Relaxed structures: bilayer Zn3In2S6

The layers stand free in vacuum.

One layer alone (2 In, 6 S and 3 Zn atoms), relaxed in r2SCAN+rVV10:
11
Lattice="3.8485 0 0 -1.9242 3.3329 0 0 0 48.6" pbc="T T F"
S 0 2.222 25.6
In 1.924 1.111 26.724
S 1.924 1.111 29.213
Zn 0 2.222 30.101
S 0 2.222 32.319
In 0 0 33.826
S 1.924 1.111 35.12
Zn 1.924 1.111 37.617
S 0 2.222 38.159
Zn 0 2.222 40.668
S 1.924 1.111 41.27
